Relaxed structures from a DFT study of these cases:
- Ga in place of one Si atom in the top plane of the Ni/Si-terminated NiSi(111) surface; axes b < a < c
- Ga in place of one Si atom 0.3 Å below the Ni/Si-terminated NiSi(111) surface; axes b < a < c
- Ga in place of one Si atom 2.5 Å below the Ni/Si-terminated NiSi(111) surface; axes b < a < c
- Ga in place of one Si atom 4.9 Å below the Ni/Si-terminated NiSi(111) surface; axes b < a < c

They can include metastable forms, forms that only their symmetry keeps from distorting, and reference structures, such as a clean host or a free molecule. Many lattices were held, and may come from another functional. Learned potentials proposed many of the starting structures, and made any amorphous part.

A slab (1 Ga, 36 Ni and 39 Si atoms), relaxed in rev-vdW-DF2 with the first 26 atoms held:
76
Lattice="10.154 0 0 -0.47 7.5943 0 0 0 24.3" pbc="T T F"
Si 8.977 0.833 5.5
Si 3.665 4.63 5.5
Ni 1.128 0.699 5.714
Ni 5.97 4.496 5.714
Si 5.958 2.223 5.849
Si 0.646 6.02 5.849
Si 3.379 1.497 5.925
Si 8.221 5.294 5.925
Ni 8.209 3.022 6.06
Ni 2.897 6.819 6.06
Si 0.36 2.887 6.274
Si 5.202 6.684 6.274
Ni 7.278 0.711 7.01
Ni 1.966 4.508 7.01
Ni 4.285 3.147 7.279
Ni 9.127 6.944 7.279
Si 1.049 0.97 8.015
Si 5.891 4.768 8.015
Ni 3.354 0.836 8.229
Ni 8.196 4.633 8.229
Si 5.605 1.635 8.44
Si 8.184 2.361 8.365
Si 0.293 5.432 8.44
Si 2.872 6.158 8.365
Ni 0.281 3.159 8.575
Ni 5.123 6.956 8.575
Si 2.585 3.022 8.776
Si 7.427 6.818 8.771
Ni 9.505 0.852 9.551
Ni 4.188 4.652 9.551
Ni 6.495 3.295 9.8
Ni 1.184 7.09 9.803
Si 3.245 1.133 10.528
Si 8.085 4.935 10.522
Ni 0.251 4.801 10.748
Ni 5.567 1.002 10.752
Si 7.818 1.78 10.944
Si 0.223 2.529 10.886
Si 5.056 6.325 10.891
Si 2.5 5.578 10.966
Ni 2.472 3.305 11.095
Ni 7.312 7.098 11.084
Si 4.79 3.175 11.31
Si 9.632 6.975 11.316
Ni 1.536 1.02 12.043
Ni 6.377 4.816 12.036
Ni 8.696 3.463 12.274
Ni 3.381 7.258 12.291
Si 5.443 1.284 13.075
Si 0.144 5.082 13.075
Ni 7.747 1.144 13.223
Ni 2.453 4.951 13.27
Si 2.389 2.69 13.416
Si 7.259 6.47 13.405
Si 9.982 1.947 13.484
Si 4.689 5.75 13.494
Ni 4.671 3.472 13.588
Ni 9.513 7.263 13.6
Si 6.99 3.323 13.782
Si 1.678 7.12 13.804
Ni 3.707 1.207 14.527
Ni 8.579 4.974 14.546
Ni 5.618 7.405 14.834
Ni 0.715 3.61 14.863
Si 7.55 1.391 15.628
Ni 9.903 1.374 15.716
Ni 4.62 5.117 15.709
Si 2.213 5.182 15.671
Si 4.487 2.901 15.94
Si 2.034 2.082 16.003
Ni 6.699 3.594 15.979
Si 6.882 5.877 16.009
Si 9.266 6.739 15.966
Ni 1.304 7.394 15.981
Si 8.962 3.377 16.239
Ga 3.694 7.22 16.312

A slab (1 Ga, 36 Ni and 39 Si atoms), relaxed in rev-vdW-DF2 with the first 26 atoms held:
76
Lattice="10.154 0 0 -0.47 7.5943 0 0 0 24.3" pbc="T T F"
Si 8.977 0.833 5.5
Si 3.665 4.63 5.5
Ni 1.128 0.699 5.714
Ni 5.97 4.496 5.714
Si 5.958 2.223 5.849
Si 0.646 6.02 5.849
Si 3.379 1.497 5.925
Si 8.221 5.294 5.925
Ni 8.209 3.022 6.06
Ni 2.897 6.819 6.06
Si 0.36 2.887 6.274
Si 5.202 6.684 6.274
Ni 7.278 0.711 7.01
Ni 1.966 4.508 7.01
Ni 4.285 3.147 7.279
Ni 9.127 6.944 7.279
Si 1.049 0.97 8.015
Si 5.891 4.768 8.015
Ni 3.354 0.836 8.229
Ni 8.196 4.633 8.229
Si 5.605 1.635 8.44
Si 8.184 2.361 8.365
Si 0.293 5.432 8.44
Si 2.872 6.158 8.365
Ni 0.281 3.159 8.575
Ni 5.123 6.956 8.575
Si 2.584 3.021 8.773
Si 7.427 6.817 8.774
Ni 9.503 0.852 9.549
Ni 4.19 4.65 9.551
Ni 6.496 3.295 9.803
Ni 1.179 7.092 9.803
Si 3.239 1.14 10.523
Si 8.086 4.934 10.526
Ni 5.562 1.002 10.745
Ni 0.252 4.802 10.761
Si 7.813 1.772 10.949
Si 0.217 2.528 10.891
Si 2.501 5.577 10.947
Si 5.057 6.326 10.888
Ni 2.469 3.303 11.089
Ni 7.309 7.095 11.091
Si 4.787 3.175 11.31
Si 9.629 6.979 11.317
Ni 1.534 1.027 12.042
Ni 6.374 4.817 12.042
Ni 8.69 3.452 12.27
Ni 3.37 7.261 12.273
Si 5.444 1.279 13.067
Si 0.111 5.091 13.091
Ni 7.751 1.134 13.239
Ni 2.423 4.944 13.227
Si 2.393 2.685 13.419
Si 7.255 6.469 13.427
Si 9.981 1.948 13.508
Si 4.664 5.748 13.477
Ni 4.664 3.469 13.589
Ni 9.503 7.269 13.584
Si 6.979 3.303 13.772
Si 1.663 7.125 13.79
Ni 3.734 1.19 14.542
Ni 8.534 4.928 14.542
Ni 0.724 3.637 14.865
Ni 5.563 7.411 14.852
Si 7.558 1.379 15.643
Si 2.243 5.197 15.639
Ni 4.614 5.165 15.711
Ni 9.95 1.421 15.753
Si 2.062 2.12 16.017
Si 4.457 2.937 15.955
Ni 6.665 3.582 15.963
Si 6.866 5.869 15.989
Ni 1.449 7.436 15.982
Ga 9.316 6.688 16.118
Si 8.947 3.372 16.242
Si 3.677 7.174 16.227

A slab (1 Ga, 36 Ni and 39 Si atoms), relaxed in rev-vdW-DF2 with the first 26 atoms held:
76
Lattice="10.154 0 0 -0.47 7.5943 0 0 0 24.3" pbc="T T F"
Si 8.977 0.833 5.5
Si 3.665 4.63 5.5
Ni 1.128 0.699 5.714
Ni 5.97 4.496 5.714
Si 5.958 2.223 5.849
Si 0.646 6.02 5.849
Si 3.379 1.497 5.925
Si 8.221 5.294 5.925
Ni 8.209 3.022 6.06
Ni 2.897 6.819 6.06
Si 0.36 2.887 6.274
Si 5.202 6.684 6.274
Ni 7.278 0.711 7.01
Ni 1.966 4.508 7.01
Ni 4.285 3.147 7.279
Ni 9.127 6.944 7.279
Si 1.049 0.97 8.015
Si 5.891 4.768 8.015
Ni 3.354 0.836 8.229
Ni 8.196 4.633 8.229
Si 5.605 1.635 8.44
Si 8.184 2.361 8.365
Si 0.293 5.432 8.44
Si 2.872 6.158 8.365
Ni 0.281 3.159 8.575
Ni 5.123 6.956 8.575
Si 2.585 3.021 8.774
Si 7.428 6.82 8.779
Ni 9.505 0.852 9.552
Ni 4.19 4.653 9.553
Ni 6.492 3.294 9.8
Ni 1.191 7.089 9.802
Si 3.248 1.137 10.525
Si 8.082 4.931 10.525
Ni 0.253 4.802 10.744
Ni 5.574 1.012 10.755
Si 0.205 2.541 10.881
Si 5.066 6.33 10.884
Si 7.817 1.78 10.951
Si 2.499 5.574 10.983
Ni 2.471 3.302 11.085
Ni 7.32 7.097 11.102
Si 4.784 3.18 11.317
Si 9.64 6.964 11.31
Ni 1.506 1.041 11.994
Ni 6.368 4.815 12.036
Ni 8.692 3.464 12.281
Ni 3.41 7.262 12.255
Si 5.432 1.287 13.088
Si 0.134 5.079 13.077
Ni 7.724 1.14 13.229
Ni 2.436 4.884 13.262
Si 2.424 2.625 13.421
Si 7.205 6.458 13.428
Si 9.983 1.933 13.472
Si 4.65 5.75 13.49
Ni 4.675 3.478 13.598
Ni 9.405 7.251 13.567
Si 6.986 3.316 13.784
Ga 1.652 7.167 13.838
Ni 3.79 1.219 14.638
Ni 8.576 4.965 14.557
Ni 0.739 3.594 14.86
Ni 5.567 7.408 14.878
Si 7.558 1.384 15.631
Ni 9.944 1.347 15.704
Si 2.241 5.165 15.672
Ni 4.634 5.168 15.732
Si 9.362 6.706 15.936
Si 2.058 2.087 16.042
Si 4.53 2.944 15.968
Ni 6.731 3.623 15.982
Si 6.923 5.91 16.024
Si 8.992 3.355 16.231
Si 3.658 7.147 16.247
Ni 1.398 7.397 16.151

A slab (1 Ga, 36 Ni and 39 Si atoms), relaxed in rev-vdW-DF2 with the first 26 atoms held:
76
Lattice="10.154 0 0 -0.47 7.5943 0 0 0 24.3" pbc="T T F"
Si 8.977 0.833 5.5
Si 3.665 4.63 5.5
Ni 1.128 0.699 5.714
Ni 5.97 4.496 5.714
Si 5.958 2.223 5.849
Si 0.646 6.02 5.849
Si 3.379 1.497 5.925
Si 8.221 5.294 5.925
Ni 8.209 3.022 6.06
Ni 2.897 6.819 6.06
Si 0.36 2.887 6.274
Si 5.202 6.684 6.274
Ni 7.278 0.711 7.01
Ni 1.966 4.508 7.01
Ni 4.285 3.147 7.279
Ni 9.127 6.944 7.279
Si 1.049 0.97 8.015
Si 5.891 4.768 8.015
Ni 3.354 0.836 8.229
Ni 8.196 4.633 8.229
Si 5.605 1.635 8.44
Si 8.184 2.361 8.365
Si 0.293 5.432 8.44
Si 2.872 6.158 8.365
Ni 0.281 3.159 8.575
Ni 5.123 6.956 8.575
Si 2.58 3.023 8.777
Si 7.43 6.811 8.778
Ni 9.479 0.869 9.506
Ni 4.182 4.644 9.546
Ni 6.493 3.291 9.807
Ni 1.212 7.088 9.767
Si 3.234 1.137 10.526
Si 8.079 4.929 10.528
Ni 5.543 1.001 10.747
Ni 0.251 4.748 10.753
Si 7.81 1.754 10.939
Si 0.23 2.486 10.89
Si 2.474 5.569 10.948
Si 5.024 6.312 10.89
Ni 2.473 3.3 11.094
Ni 7.215 7.081 11.071
Si 4.783 3.17 11.317
Ga 9.605 7.012 11.355
Ni 6.366 4.805 12.045
Ni 1.579 1.046 12.089
Ni 8.696 3.44 12.269
Ni 3.371 7.25 12.275
Si 5.442 1.272 13.074
Si 0.124 5.062 13.094
Ni 7.748 1.126 13.227
Ni 2.437 4.936 13.238
Si 2.405 2.692 13.439
Si 7.257 6.465 13.411
Si 9.987 1.927 13.507
Si 4.673 5.743 13.486
Ni 4.675 3.465 13.607
Ni 9.515 7.252 13.736
Si 6.996 3.304 13.773
Si 1.67 7.096 13.786
Ni 3.723 1.169 14.545
Ni 8.562 4.962 14.574
Ni 0.711 3.599 14.882
Ni 5.557 7.399 14.868
Si 7.536 1.377 15.636
Si 2.216 5.17 15.652
Ni 4.596 5.166 15.723
Ni 9.91 1.377 15.768
Si 2.051 2.082 16.026
Si 4.443 2.932 15.963
Ni 6.662 3.598 15.958
Si 6.879 5.884 16.022
Si 9.265 6.733 16.038
Ni 1.342 7.391 15.977
Si 3.616 7.16 16.224
Si 8.933 3.368 16.255
